Relaxed surfaces of CaNbO4 (P-1)

Miller indices refer to the conventional cell with roughly a = 5.4 Å, b = 5.5 Å, c = 6.5 Å, alpha = 71.1°, beta = 78.8°, gamma = 83.5°. A slab's termination, or an adsorbate's site, needn't be the most stable one. Unless it was free, the lattice is the bulk crystal's, which may come from another functional.

A (010) slab (6 Ca, 6 Nb and 24 O atoms), relaxed in r2SCAN+rVV10:
36
Lattice="5.2762 0 0 -1.385 6.2663 0 0 0 29.3742" pbc="T T F"
O 3.818 2.703 7.797
Ca 4.222 0.522 7.87
O 1.795 4.827 8.38
O -0.948 5.434 8.753
Nb 3.223 3.766 9.132
O 2.685 0.817 9.412
O 2.277 2.088 9.909
Nb 0.533 5.299 10.088
O -0.602 3.687 10.548
O 2.027 4.353 10.873
O 1.311 0.004 11.491
Ca 0.878 2.293 11.782
Ca 3.488 4.976 12.555
O 4.475 0.972 12.883
O 2.375 2.943 13.435
O -0.278 3.557 13.705
Nb 3.834 1.962 14.251
O 2.008 5.268 14.423
O 2.971 0.256 14.952
Nb 1.146 3.562 15.123
O -0.019 1.967 15.669
O 2.605 2.581 15.939
O 0.505 4.553 16.491
Ca 1.492 0.549 16.819
Ca 4.102 3.231 17.592
O 3.669 5.521 17.883
O 2.953 1.171 18.501
O 0.306 1.838 18.826
Nb 4.446 0.225 19.286
O 2.703 3.437 19.465
O 2.295 4.708 19.962
Nb 1.757 1.759 20.243
O 0.652 0.091 20.621
O 3.184 0.698 20.994
Ca 0.758 5.003 21.504
O 1.162 2.821 21.577

A (010) slab (8 Ca, 8 Nb and 32 O atoms), relaxed in r2SCAN+rVV10 with the first 18 atoms held:
48
Lattice="5.2762 0 0 -1.385 6.2663 0 0 0 34.421" pbc="T T F"
O -0.284 3.564 13.711
Nb 3.834 1.965 14.25
O 2.009 5.266 14.419
O 2.97 0.258 14.955
Nb 1.146 3.56 15.124
O -0.013 1.961 15.664
O 2.611 2.586 15.94
O 0.508 4.552 16.493
Ca 1.49 0.547 16.817
Ca 4.108 3.226 17.604
O 3.705 5.487 17.928
O 2.987 1.186 18.481
O 0.335 1.812 18.757
Nb 4.452 0.213 19.297
O 2.628 3.514 19.466
O 2.204 4.773 20.002
Nb 1.764 1.808 20.171
O 0.606 0.209 20.71
O 3.816 2.704 7.797
Ca 4.219 0.522 7.87
O 1.794 4.828 8.38
O -0.949 5.435 8.752
Nb 3.222 3.767 9.132
O 2.686 0.819 9.416
O 2.279 2.09 9.913
Nb 0.532 5.301 10.089
O -0.604 3.689 10.548
O 2.025 4.357 10.874
O 1.308 0.007 11.492
Ca 0.874 2.296 11.782
Ca 3.487 4.979 12.556
O 4.469 0.976 12.878
O 2.371 2.941 13.436
O 3.227 0.831 20.985
O 1.129 2.797 21.543
Ca 0.726 5.06 21.866
Ca 4.724 1.477 22.639
O 4.29 3.766 22.929
O 2.188 5.682 23.547
O 0.926 0.083 23.873
Nb 3.681 4.737 24.332
O 3.319 1.682 24.508
O 2.912 2.954 25.005
Nb 2.376 0.005 25.289
O -0.114 4.604 25.669
O 2.419 5.211 26.041
O 1.782 1.068 26.624
Ca 1.379 3.25 26.551
